Relaxed point defects in LiNbO2 (P63/mmc)

Each is one defect in a periodic cell, named by the atoms that it adds and removes. Nearby atoms may have rearranged, and its site needn't be the most stable one. Unless it was free, the lattice is the bulk crystal's, which may come from another functional.

O in place of one Li atom (Li23Nb24O49, charge -3), loosely relaxed in r2SCAN:
96
Lattice="8.7097 5.0286 0 0 10.0571 0 0 0 10.4366" pbc="T T T"
Li 2.905 5.03 0.054
Li 4.366 7.54 0.052
Li 5.804 10.057 0.055
Li 8.708 10.073 0.054
Li 4.341 12.561 0.051
O 8.708 5.03 1.052
O 2.896 1.673 1.22
O 0.001 6.713 1.221
O 5.816 6.699 1.224
O 0.002 2.13 1.252
O 4.277 4.16 1.295
O 1.465 4.274 1.297
O 2.969 6.655 1.287
O 1.84 8.993 1.256
O 4.432 9.187 1.29
O 7.247 9.303 1.295
O 5.739 11.681 1.3
O 6.865 14.018 1.25
Nb 1.369 0.795 2.45
Nb 8.705 13.504 2.449
Nb 7.339 5.817 2.452
Nb 2.866 3.338 2.637
Nb 4.384 5.844 2.637
Nb 1.462 5.907 2.638
Nb 5.843 8.366 2.638
Nb 4.323 10.868 2.637
Nb 7.25 10.935 2.637
Nb 5.724 3.308 2.665
Nb 0 3.449 2.665
Nb 2.989 8.331 2.665
O 0 1.681 3.895
O 7.254 4.188 3.896
O 1.457 9.216 3.891
O 2.901 1.674 3.985
O 1.462 4.222 4.015
O 4.324 4.183 4.016
O 0.002 6.706 3.984
O 2.923 6.681 4.024
O 5.806 6.705 3.984
O 4.386 9.214 4.022
O 7.25 9.249 4.018
O 5.783 11.711 4.014
Li 1.454 2.469 5.146
Li 5.841 5.053 5.148
Li 7.254 7.502 5.147
Li 1.414 7.562 5.146
Li 0.003 10.057 5.093
Li 2.868 10.081 5.145
Li 7.298 12.591 5.146
Li 4.334 2.502 5.199
Li 2.904 5.031 5.194
Li 0.002 5.052 5.2
Li 4.372 7.534 5.199
Li 5.807 10.056 5.192
O 1.449 0.836 6.465
O 2.905 3.358 6.471
O 5.813 3.356 6.472
O 1.452 5.861 6.472
O 4.348 5.869 6.472
O 7.259 5.866 6.465
O -0.001 8.385 6.464
O 2.895 8.386 6.472
O 5.801 8.387 6.471
O 8.709 8.372 6.471
O 4.36 10.897 6.471
O 7.256 10.889 6.471
Nb 0.001 1.67 7.82
Nb 1.452 4.187 7.811
Nb 4.357 4.194 7.811
Nb 0.001 6.699 7.802
Nb 2.899 6.706 7.811
Nb 5.801 6.71 7.801
Nb 1.447 9.219 7.819
Nb 4.353 9.223 7.811
Nb 7.258 9.214 7.811
Nb 2.914 11.737 7.8
Nb 5.813 11.731 7.811
Nb 7.264 14.249 7.819
O 1.494 0.862 9.105
O 5.799 3.348 9.14
O 0 3.36 9.142
O 2.904 3.356 9.15
O 7.216 5.891 9.105
O 0 8.334 9.106
O 2.908 8.379 9.142
O 1.452 5.864 9.151
O 4.351 5.868 9.151
O 5.803 8.384 9.151
O 4.359 10.897 9.15
O 7.257 10.891 9.15
Li 1.4 2.452 10.429
Li 5.883 5.02 10.429
Li 7.305 7.471 10.429
Li 1.426 7.613 10.432
Li 2.803 10.044 10.425
Li 7.302 12.649 10.428

O in place of one Li atom (Li23Nb24O49, charge -2, atomic moments summing to 0.9 μB), loosely relaxed in r2SCAN:
96
Lattice="8.7097 5.0286 0 0 10.0571 0 0 0 10.4366" pbc="T T T"
Li 2.905 5.031 0.034
Li 4.356 7.544 0.026
Li 5.805 10.055 0.034
Li 8.708 10.059 0.028
Li 4.354 12.569 0.027
O 2.914 1.683 1.238
O 0.008 2.123 1.219
O 0 6.693 1.239
O 5.8 6.709 1.241
O 1.837 8.998 1.216
O 6.874 14.018 1.219
O 0 0 1.312
O 4.281 4.164 1.299
O 1.468 4.27 1.301
O 2.964 6.655 1.294
O 4.429 9.191 1.295
O 7.245 9.296 1.298
O 5.746 11.679 1.302
Nb 1.447 0.841 2.461
Nb 7.263 5.863 2.472
Nb 8.704 13.413 2.462
Nb 2.88 3.349 2.641
Nb 5.731 3.31 2.648
Nb 4.37 5.849 2.64
Nb 1.46 5.893 2.64
Nb 2.976 8.339 2.644
Nb 5.83 8.377 2.64
Nb 8.708 8.468 2.647
Nb 4.336 10.873 2.641
Nb 7.249 10.916 2.64
O 0.003 1.663 3.863
O 1.435 9.229 3.854
O 7.271 14.252 3.864
O 2.908 1.679 3.979
O 1.457 4.211 4.006
O 4.336 4.186 4.007
O 0 6.699 3.979
O 2.915 6.692 4.011
O 5.798 6.71 3.979
O 4.373 9.215 4.01
O 7.253 9.237 4.008
O 5.791 11.718 4.005
Li 0.001 0 5.128
Li 1.457 2.482 5.172
Li 4.342 2.506 5.211
Li 0.001 5.043 5.211
Li 2.904 5.032 5.206
Li 5.83 5.05 5.173
Li 4.364 7.538 5.209
Li 7.252 7.512 5.173
Li 1.421 7.556 5.17
Li 2.876 10.077 5.17
Li 5.805 10.055 5.206
Li 7.289 12.582 5.172
O 1.447 0.837 6.462
O 0 3.341 6.468
O 2.905 3.356 6.468
O 5.816 3.359 6.468
O 1.451 5.863 6.467
O 4.35 5.868 6.468
O 7.261 5.865 6.461
O 2.891 8.388 6.468
O 5.802 8.384 6.468
O 4.358 10.897 6.467
O 7.256 10.891 6.468
O 8.708 13.415 6.462
Nb -0.001 1.666 7.82
Nb 2.911 1.68 7.802
Nb 1.454 4.19 7.807
Nb 4.357 4.193 7.807
Nb 7.266 4.196 7.819
Nb 0.002 6.698 7.802
Nb 2.9 6.703 7.807
Nb 5.804 6.707 7.802
Nb 1.443 9.224 7.819
Nb 4.355 9.223 7.807
Nb 7.257 9.216 7.807
Nb 5.808 11.733 7.807
O 1.49 0.862 9.117
O 5.796 3.347 9.139
O -0.001 3.364 9.139
O 7.219 5.889 9.118
O 2.912 8.376 9.137
O 8.708 13.365 9.117
O 2.904 3.356 9.152
O 1.452 5.864 9.153
O 4.351 5.868 9.152
O 5.803 8.383 9.152
O 4.357 10.896 9.152
O 7.255 10.892 9.152
Li 1.408 2.477 10.401
Li 5.865 5.008 10.404
Li 7.306 7.499 10.403
Li 1.443 7.599 10.403
Li 2.841 10.038 10.4
Li 7.275 12.63 10.4

O in place of one Nb atom (Li24Nb23O49, charge -1), loosely relaxed in r2SCAN:
96
Lattice="8.7097 5.0286 0 0 10.0571 0 0 0 10.4366" pbc="T T T"
Li 2.882 5.022 0.001
Li 5.743 4.98 0.042
Li 0.008 5.109 0.044
Li 1.478 7.583 -0.001
Li 2.916 10.05 0.003
Li 4.334 12.528 0
Li 7.253 12.594 0.001
O 0.009 1.671 1.251
O 1.477 4.199 1.279
O 4.356 4.174 1.258
O 0.016 6.714 1.259
O 2.917 6.7 1.258
O 5.806 6.686 1.278
O 1.472 9.21 1.265
O 4.371 9.21 1.261
O 7.273 9.229 1.279
O 2.921 11.722 1.267
O 5.817 11.725 1.259
O 7.263 14.222 1.28
Nb 0.011 3.35 2.605
Nb 2.907 3.344 2.608
Nb 1.469 5.866 2.61
Nb 4.363 5.86 2.609
Nb 7.263 5.859 2.605
Nb 0.014 8.388 2.608
Nb 2.922 8.37 2.608
Nb 5.825 8.365 2.607
Nb 1.457 10.889 2.605
Nb 4.372 10.884 2.609
Nb 7.268 10.894 2.609
Nb 5.812 13.398 2.609
O 1.474 4.195 3.937
O 5.812 6.689 3.94
O 1.472 9.212 3.947
O 7.274 9.223 3.938
O 2.919 11.722 3.946
O 7.265 14.226 3.936
O 0.009 1.671 3.956
O 4.356 4.174 3.959
O 0.016 6.714 3.958
O 2.918 6.701 3.959
O 4.372 9.21 3.954
O 5.817 11.725 3.958
Li 2.89 5.017 5.213
Li 5.754 4.98 5.182
Li 0.014 5.098 5.181
Li 4.436 7.526 5.222
Li 1.475 7.581 5.212
Li 5.862 9.995 5.222
Li 2.916 10.051 5.206
Li 4.334 12.531 5.21
Li 7.261 12.589 5.212
Li 1.392 2.499 5.316
Li 8.692 5.086 5.318
Li 7.401 7.458 5.483
O 0.163 3.678 6.386
O 7.057 5.563 6.387
O 2.844 3.285 6.514
O 4.331 5.827 6.491
O 1.489 5.968 6.499
O 2.948 8.38 6.497
O 5.825 8.371 6.457
O 0.027 8.465 6.512
O 1.581 10.82 6.477
O 4.379 10.857 6.496
O 7.28 10.936 6.491
O 5.738 13.327 6.5
Nb 4.293 4.139 7.822
Nb 7.139 4.185 7.824
Nb 1.394 4.296 7.824
Nb 5.871 6.604 7.83
Nb 2.945 6.722 7.824
Nb 0.015 6.783 7.824
Nb 4.434 9.174 7.826
Nb 7.379 9.214 7.829
Nb 1.54 9.26 7.822
Nb 2.912 11.634 7.823
Nb 5.814 11.691 7.823
O 7.664 7.309 7.88
O 2.845 3.286 9.132
O 1.493 5.974 9.145
O 2.944 8.382 9.148
O 0.028 8.464 9.133
O 4.376 10.859 9.149
O 5.734 13.32 9.146
O 4.331 5.827 9.156
O 5.807 8.381 9.205
O 1.578 10.822 9.167
O 7.28 10.936 9.157
O 0.179 3.702 9.279
O 7.045 5.536 9.278
Li 7.452 7.431 10.088
Li 1.399 2.505 10.331
Li 8.694 5.079 10.33
Li 4.447 7.532 10.433
Li 5.861 9.983 10.434

O in place of one Nb atom (Li24Nb23O49, charge -3, atomic moments summing to 1.7 μB), loosely relaxed in r2SCAN:
96
Lattice="8.7097 5.0286 0 0 10.0571 0 0 0 10.4366" pbc="T T T"
Li 5.733 4.975 0.014
Li 0.008 5.113 0.014
O 0.001 1.672 1.261
O 1.466 4.198 1.284
O 4.348 4.175 1.261
O 0.006 6.712 1.26
O 2.905 6.701 1.263
O 5.785 6.686 1.289
O 1.461 9.21 1.271
O 4.363 9.21 1.263
O 7.26 9.241 1.29
O 2.912 11.723 1.27
O 5.807 11.726 1.263
O 7.256 14.226 1.284
Nb 1.45 0.836 2.608
Nb 2.899 3.341 2.607
Nb 1.455 5.868 2.608
Nb 4.349 5.859 2.608
Nb 7.253 5.865 2.607
Nb 0.002 8.381 2.608
Nb 2.91 8.376 2.607
Nb 5.815 8.37 2.608
Nb 8.706 8.379 2.607
Nb 4.357 10.885 2.608
Nb 7.259 10.899 2.608
Nb 5.805 13.399 2.607
O 1.466 4.197 3.931
O 5.786 6.686 3.926
O 1.461 9.21 3.944
O 7.26 9.24 3.925
O 2.912 11.723 3.945
O 7.256 14.226 3.931
O 0 1.672 3.953
O 4.348 4.175 3.953
O 0.006 6.712 3.954
O 2.906 6.701 3.952
O 4.363 9.21 3.951
O 5.807 11.726 3.952
Li 2.871 5.019 5.25
Li 5.734 4.973 5.201
Li 0.008 5.114 5.202
Li 4.446 7.535 5.248
Li 5.855 9.976 5.247
Li 4.326 12.525 5.25
Li 7.246 12.598 5.249
Li 1.474 7.586 5.25
Li 2.891 10.06 5.254
Li 1.392 2.509 5.367
Li 8.681 5.079 5.37
Li 7.557 7.367 5.738
O 0.142 3.684 6.352
O 7.039 5.572 6.351
O 1.533 10.844 6.441
O 2.889 3.331 6.475
O 4.324 5.837 6.484
O 1.487 5.956 6.479
O 0.008 8.399 6.475
O 2.931 8.387 6.483
O 5.805 8.378 6.455
O 4.36 10.863 6.482
O 7.265 10.932 6.484
O 5.744 13.328 6.479
Nb 1.439 4.234 7.826
Nb 4.318 4.15 7.826
Nb 7.212 4.174 7.826
Nb 5.855 6.599 7.826
Nb 2.921 6.725 7.826
Nb 0.014 6.752 7.826
O 7.652 7.312 7.827
Nb 4.397 9.192 7.826
Nb 7.37 9.224 7.826
Nb 1.462 9.281 7.826
Nb 2.853 11.688 7.826
Nb 5.794 11.701 7.826
O 2.889 3.331 9.177
O 4.324 5.837 9.167
O 1.487 5.956 9.173
O 0.008 8.399 9.177
O 2.931 8.387 9.168
O 5.805 8.378 9.196
O 1.534 10.844 9.21
O 4.36 10.863 9.169
O 7.265 10.932 9.167
O 5.744 13.328 9.173
O 0.142 3.684 9.3
O 7.038 5.571 9.3
Li 7.562 7.364 9.91
Li 1.393 2.508 10.283
Li 8.679 5.076 10.284
Li 2.871 5.019 10.402
Li 4.447 7.535 10.404
Li 1.474 7.585 10.402
Li 5.856 9.976 10.404
Li 2.892 10.059 10.397
Li 4.326 12.525 10.402
Li 7.245 12.597 10.402

O in place of one Nb atom (Li24Nb23O49, charge -5), loosely relaxed in r2SCAN:
96
Lattice="8.7097 5.0286 0 0 10.0571 0 0 0 10.4366" pbc="T T T"
O 0.002 1.671 1.274
O 1.471 4.201 1.29
O 4.35 4.174 1.267
O 0.008 6.711 1.267
O 2.91 6.7 1.269
O 5.785 6.686 1.295
O 1.467 9.206 1.278
O 4.368 9.207 1.268
O 7.26 9.24 1.294
O 2.919 11.72 1.279
O 5.81 11.722 1.268
O 7.255 14.219 1.29
Nb 2.9 3.342 2.608
Nb 0 3.354 2.607
Nb 1.458 5.866 2.608
Nb 4.351 5.855 2.608
Nb 7.255 5.859 2.607
Nb 0.004 8.382 2.608
Nb 2.914 8.377 2.608
Nb 5.817 8.373 2.608
Nb 1.452 10.89 2.608
Nb 4.36 10.88 2.608
Nb 7.262 10.894 2.607
Nb 5.806 13.397 2.607
O 0.001 1.672 3.94
O 1.471 4.201 3.925
O 4.35 4.174 3.948
O 0.008 6.711 3.948
O 2.911 6.7 3.946
O 5.785 6.686 3.92
O 1.467 9.205 3.937
O 4.369 9.206 3.947
O 7.26 9.24 3.921
O 2.919 11.72 3.937
O 5.811 11.722 3.946
O 7.255 14.219 3.925
Li 5.726 4.946 5.235
Li 0.028 5.134 5.238
Li 2.86 5.016 5.283
Li 4.438 7.534 5.279
Li 1.476 7.6 5.284
Li 5.851 9.982 5.279
Li 2.876 10.068 5.297
Li 4.316 12.514 5.284
Li 7.244 12.609 5.282
Li 1.364 2.494 5.45
Li 8.678 5.112 5.452
Li 7.547 7.373 5.775
O 0.123 3.675 6.323
O 7.037 5.595 6.321
O 2.924 3.348 6.444
O 1.494 5.958 6.44
O 0.011 8.36 6.444
O 5.807 8.378 6.45
O 1.507 10.861 6.4
O 5.747 13.323 6.441
O 4.326 5.84 6.474
O 2.94 8.385 6.456
O 4.367 10.857 6.455
O 7.265 10.928 6.474
Nb 2.821 1.665 7.826
Nb 4.339 4.15 7.826
Nb 1.472 4.193 7.825
Nb 5.862 6.588 7.826
Nb 0.024 6.735 7.826
Nb 2.909 6.727 7.826
O 7.652 7.312 7.827
Nb 4.38 9.201 7.825
Nb 7.385 9.224 7.826
Nb 1.416 9.292 7.826
Nb 5.787 11.713 7.825
Nb 7.264 14.226 7.826
O 2.924 3.349 9.207
O 4.326 5.84 9.177
O 1.494 5.958 9.211
O 0.01 8.361 9.207
O 2.94 8.385 9.195
O 5.806 8.379 9.201
O 4.366 10.857 9.196
O 7.264 10.929 9.177
O 5.746 13.323 9.211
O 0.123 3.675 9.329
O 7.036 5.594 9.331
O 1.506 10.861 9.25
Li 7.55 7.37 9.874
Li 1.362 2.493 10.2
Li 8.676 5.108 10.202
Li 5.725 4.945 10.417
Li 2.86 5.016 10.369
Li 0.029 5.133 10.415
Li 4.439 7.534 10.373
Li 1.477 7.598 10.367
Li 5.851 9.982 10.373
Li 2.877 10.066 10.354
Li 4.316 12.514 10.367
Li 7.243 12.607 10.369

O in place of one Nb atom (Li24Nb23O49, charge -2, atomic moments summing to 0.9 μB), loosely relaxed in r2SCAN:
96
Lattice="8.7097 5.0286 0 0 10.0571 0 0 0 10.4366" pbc="T T T"
Li 5.736 4.981 0.03
Li 0.004 5.108 0.03
O 1.465 4.198 1.279
O 4.347 4.173 1.256
O 0.008 6.715 1.257
O 2.906 6.7 1.26
O 5.787 6.685 1.286
O 8.709 6.701 1.257
O 1.46 9.211 1.266
O 4.363 9.211 1.261
O 7.261 9.24 1.287
O 2.909 11.724 1.266
O 5.808 11.728 1.259
O 7.254 14.226 1.278
Nb 1.446 0.834 2.608
Nb 2.897 3.346 2.608
Nb 1.455 5.863 2.609
Nb 4.353 5.854 2.608
Nb 7.25 5.859 2.608
Nb 2.908 8.376 2.608
Nb 5.818 8.367 2.608
Nb 8.709 8.384 2.608
Nb 4.359 10.889 2.608
Nb 7.262 10.899 2.608
Nb 5.806 13.402 2.608
Nb 8.706 13.415 2.608
O 1.465 4.198 3.936
O 5.787 6.685 3.929
O 1.46 9.211 3.949
O 7.261 9.24 3.928
O 2.909 11.724 3.948
O 7.254 14.226 3.936
O -0.001 1.672 3.958
O 4.347 4.173 3.958
O 0.008 6.715 3.957
O 2.906 6.7 3.955
O 4.363 9.211 3.953
O 5.808 11.728 3.955
Li 2.875 5.019 5.233
Li 5.736 4.98 5.186
Li 0.004 5.109 5.185
Li 4.45 7.533 5.231
Li 1.472 7.583 5.232
Li 5.859 9.974 5.231
Li 2.897 10.057 5.231
Li 4.327 12.528 5.232
Li 7.249 12.596 5.233
Li 1.398 2.519 5.335
Li 8.675 5.068 5.337
Li 7.548 7.372 5.714
O 0.15 3.691 6.363
O 7.037 5.561 6.364
O 2.864 3.319 6.491
O 4.322 5.832 6.491
O 1.487 5.957 6.497
O 0.008 8.427 6.493
O 2.931 8.383 6.491
O 5.808 8.377 6.458
O 1.535 10.842 6.481
O 4.362 10.865 6.491
O 7.269 10.935 6.491
O 5.742 13.327 6.497
Nb 4.301 4.144 7.825
Nb 7.178 4.182 7.825
Nb 1.416 4.255 7.826
Nb 5.856 6.595 7.825
Nb 2.926 6.724 7.826
Nb 0.011 6.768 7.826
O 7.655 7.31 7.826
Nb 4.408 9.185 7.825
Nb 7.375 9.226 7.825
Nb 1.5 9.28 7.826
Nb 2.868 11.659 7.825
Nb 5.799 11.695 7.825
O 2.865 3.319 9.16
O 4.322 5.832 9.16
O 1.487 5.957 9.155
O 0.008 8.427 9.159
O 2.931 8.384 9.16
O 5.808 8.377 9.193
O 1.536 10.842 9.17
O 4.362 10.865 9.159
O 7.269 10.935 9.161
O 5.742 13.327 9.154
O 0.151 3.691 9.288
O 7.037 5.56 9.288
Li 7.552 7.369 9.933
Li 1.399 2.518 10.316
Li 8.673 5.065 10.317
Li 2.875 5.018 10.418
Li 4.451 7.533 10.421
Li 1.473 7.582 10.42
Li 5.859 9.974 10.421
Li 2.897 10.057 10.42
Li 4.327 12.528 10.419
Li 7.248 12.594 10.418

O in place of one Nb atom (Li24Nb23O49, charge -4, atomic moments summing to 0.9 μB), loosely relaxed in r2SCAN:
96
Lattice="8.7097 5.0286 0 0 10.0571 0 0 0 10.4366" pbc="T T T"
O 1.466 4.2 1.288
O 4.348 4.177 1.265
O 0.005 6.712 1.264
O 2.905 6.701 1.266
O 5.781 6.687 1.292
O 8.708 6.701 1.266
O 1.46 9.211 1.274
O 4.362 9.211 1.267
O 7.257 9.244 1.294
O 2.911 11.723 1.273
O 5.806 11.727 1.266
O 7.254 14.225 1.288
Nb 1.449 0.839 2.608
Nb 2.897 3.341 2.608
Nb 1.453 5.869 2.608
Nb 4.348 5.86 2.608
Nb 7.25 5.865 2.607
Nb 0.001 8.381 2.608
Nb 2.909 8.377 2.608
Nb 5.813 8.371 2.608
Nb 8.706 8.381 2.608
Nb 4.355 10.886 2.608
Nb 7.258 10.901 2.608
Nb 5.805 13.399 2.608
O 1.467 4.2 3.927
O 4.348 4.176 3.949
O 2.905 6.701 3.948
O 5.782 6.687 3.923
O 8.708 6.701 3.949
O 1.461 9.211 3.941
O 4.363 9.211 3.948
O 7.258 9.243 3.921
O 2.911 11.723 3.943
O 5.806 11.727 3.948
O 7.254 14.225 3.926
O 0.005 6.712 3.951
Li 5.729 4.965 5.217
Li 0.013 5.122 5.218
Li 2.869 5.019 5.268
Li 4.444 7.536 5.266
Li 1.476 7.588 5.269
Li 5.854 9.977 5.266
Li 2.883 10.065 5.28
Li 4.326 12.523 5.269
Li 7.247 12.601 5.268
Li 1.385 2.509 5.405
Li 8.677 5.085 5.406
Li 7.571 7.359 5.765
O 0.132 3.68 6.336
O 7.037 5.582 6.335
O 1.507 10.858 6.443
O 2.912 3.343 6.456
O 4.327 5.837 6.478
O 1.493 5.952 6.461
O 0.009 8.373 6.457
O 2.933 8.383 6.468
O 5.805 8.378 6.454
O 4.363 10.864 6.468
O 7.267 10.928 6.478
O 5.751 13.324 6.462
Nb 2.833 1.649 7.826
Nb 1.462 4.206 7.826
Nb 4.333 4.15 7.826
Nb 5.862 6.59 7.826
Nb 0.022 6.738 7.826
Nb 2.917 6.722 7.826
O 7.655 7.31 7.826
Nb 4.387 9.198 7.826
Nb 7.381 9.223 7.826
Nb 1.44 9.287 7.826
Nb 5.794 11.705 7.826
Nb 7.243 14.224 7.826
O 2.912 3.343 9.196
O 4.327 5.837 9.173
O 1.494 5.952 9.19
O 0.009 8.374 9.195
O 2.933 8.383 9.183
O 5.805 8.379 9.198
O 1.507 10.858 9.208
O 4.363 10.863 9.183
O 7.267 10.928 9.174
O 5.751 13.324 9.19
O 0.132 3.68 9.316
O 7.037 5.582 9.317
Li 7.575 7.356 9.883
Li 1.386 2.509 10.246
Li 8.676 5.082 10.248
Li 2.869 5.018 10.383
Li 5.728 4.966 10.435
Li 0.013 5.122 10.434
Li 4.445 7.536 10.385
Li 1.477 7.587 10.383
Li 5.854 9.977 10.385
Li 2.883 10.064 10.371
Li 4.326 12.523 10.383
Li 7.246 12.599 10.383

One Li vacancy (Li45Nb46O92, charge -1), relaxed in r2SCAN:
183
Lattice="10.1614 7.5429 0 -1.4516 7.5429 10.4366 7.2581 -2.5143 10.4366" pbc="T T T"
O 2.902 1.674 1.264
O 4.354 4.189 1.266
O 8.674 6.683 1.305
Nb 1.446 0.833 2.6
Nb 2.901 3.35 2.61
Nb 5.804 3.349 2.611
Nb 7.252 5.862 2.623
Nb 10.161 5.872 2.601
Nb 8.715 8.376 2.6
O 2.9 1.674 3.952
O 5.806 1.674 3.955
O 1.457 4.196 3.96
O 4.353 4.187 3.956
O 7.255 4.182 3.96
O 5.799 6.705 3.96
O 8.711 6.704 3.955
O 11.611 6.704 3.954
O 10.162 9.216 3.954
Li 2.9 0.002 5.215
Li 1.452 2.512 5.216
Li 4.353 2.513 5.218
Li 7.258 2.511 5.22
Li 2.901 5.03 5.221
Li 5.804 5.026 5.22
Li 8.711 5.027 5.216
Li 11.61 5.029 5.216
Li 4.355 7.543 5.219
Li 7.259 7.543 5.215
Li 10.161 7.542 5.213
Li 8.709 10.053 5.214
O 4.353 0.846 6.479
O 7.258 0.836 6.487
O 2.904 3.356 6.484
O 5.807 3.352 6.486
O 8.709 3.352 6.485
O 1.449 5.869 6.487
O 4.354 5.865 6.485
O 7.257 5.865 6.484
O 10.158 5.865 6.483
O 13.057 5.866 6.477
O 5.806 8.378 6.482
O 8.708 8.377 6.482
O 11.612 8.381 6.481
O 10.166 10.89 6.477
Nb 2.902 1.679 7.826
Nb 5.807 1.674 7.829
Nb 8.71 1.673 7.829
Nb 1.45 4.192 7.828
Nb 4.354 4.191 7.831
Nb 7.257 4.189 7.83
Nb 10.162 4.189 7.829
Nb 13.067 4.193 7.828
Nb 2.9 6.706 7.829
Nb 5.806 6.703 7.829
Nb 8.709 6.704 7.828
Nb 11.611 6.705 7.826
Nb 14.51 6.708 7.815
Nb 4.357 9.221 7.826
Nb 7.256 9.217 7.826
Nb 10.161 9.217 7.825
Nb 8.71 11.727 7.814
O 15.933 5.888 9.133
O 8.709 13.369 9.132
O 4.352 0.839 9.166
O 7.259 0.836 9.175
O 10.165 0.84 9.166
O 2.903 3.354 9.174
O 5.806 3.351 9.175
O 8.71 3.351 9.173
O 11.614 3.353 9.173
O 1.449 5.868 9.175
O 4.354 5.867 9.174
O 7.258 5.866 9.173
O 10.16 5.866 9.172
O 13.062 5.869 9.166
O 2.906 8.384 9.165
O 5.805 8.38 9.172
O 8.709 8.38 9.17
O 11.613 8.382 9.17
O 7.258 10.892 9.165
O 10.16 10.893 9.165
Li 5.855 -0.087 10.438
Li 8.658 -0.084 10.437
Li 4.36 2.503 10.438
Li 7.259 2.5 10.442
Li 10.158 2.503 10.438
Li 13.074 2.519 10.44
Li 2.891 5.034 10.441
Li 5.804 5.027 10.439
Li 8.712 5.025 10.438
Li 11.627 5.027 10.437
Li 14.616 5.024 10.437
Li 1.352 7.543 10.436
Li 4.341 7.544 10.438
Li 7.256 7.546 10.436
Li 10.164 7.545 10.435
Li 13.077 7.537 10.433
Li 2.893 10.052 10.434
Li 5.81 10.068 10.436
Li 8.709 10.071 10.433
Li 11.608 10.068 10.436
Li 7.307 12.656 10.437
Li 10.113 12.658 10.437
O 7.258 -0.798 11.742
O 5.808 1.679 11.709
O 8.709 1.679 11.709
O 4.355 4.19 11.704
O 7.259 4.191 11.704
O 10.162 4.191 11.702
O 13.062 4.187 11.709
O 0.035 6.683 11.741
O 2.906 6.702 11.709
O 5.808 6.705 11.702
O 8.71 6.706 11.701
O 11.614 6.704 11.7
O 14.518 6.703 11.7
O 4.354 9.218 11.701
O 7.258 9.22 11.701
O 10.161 9.22 11.7
O 13.065 9.217 11.7
O 5.803 11.731 11.709
O 8.709 11.735 11.7
O 11.616 11.732 11.709
Nb 5.806 3.354 13.05
Nb 8.711 3.354 13.049
Nb 11.611 3.35 13.049
Nb 4.357 5.867 13.049
Nb 7.259 5.867 13.046
Nb 10.162 5.868 13.045
Nb 13.067 5.865 13.046
Nb 2.901 8.378 13.047
Nb 5.806 8.382 13.045
Nb 8.711 8.382 13.044
Nb 11.614 8.38 13.044
Nb 14.518 8.379 13.046
Nb 7.258 10.898 13.046
Nb 10.161 10.897 13.045
Nb 13.066 10.892 13.048
Nb 7.258 0.844 13.06
Nb 1.458 5.864 13.06
O 5.802 1.681 14.397
O 4.356 4.19 14.393
O 7.26 4.194 14.392
O 10.161 4.193 14.392
O 2.911 6.705 14.397
O 5.81 6.706 14.391
O 8.711 6.707 14.39
O 11.614 6.706 14.389
O 14.519 6.702 14.387
O 7.259 9.219 14.39
O 10.161 9.219 14.389
O 13.064 9.216 14.391
O 8.71 11.735 14.388
O 11.615 11.725 14.396
Li 7.259 2.519 15.66
Li 5.807 5.03 15.661
Li 8.708 5.029 15.659
Li 4.358 7.543 15.659
Li 7.257 7.544 15.658
Li 10.164 7.545 15.654
Li 13.066 7.541 15.653
Li 8.71 10.06 15.654
Li 11.615 10.058 15.656
Li 14.516 10.059 15.658
Li 13.068 12.569 15.66
O 5.806 3.355 16.92
O 4.356 5.867 16.92
O 7.257 5.868 16.92
O 10.169 5.866 16.914
O 8.713 8.389 16.914
O 11.615 8.384 16.918
O 14.511 8.375 16.914
O 10.161 10.897 16.92
O 13.068 10.897 16.923
Nb 7.252 4.195 18.274
Nb 5.807 6.699 18.274
Nb 8.716 6.709 18.251
Nb 10.164 9.222 18.263
Nb 13.066 9.221 18.264
Nb 14.521 11.738 18.274
O 7.294 5.888 19.569
O 11.614 8.382 19.608
O 13.066 10.897 19.611
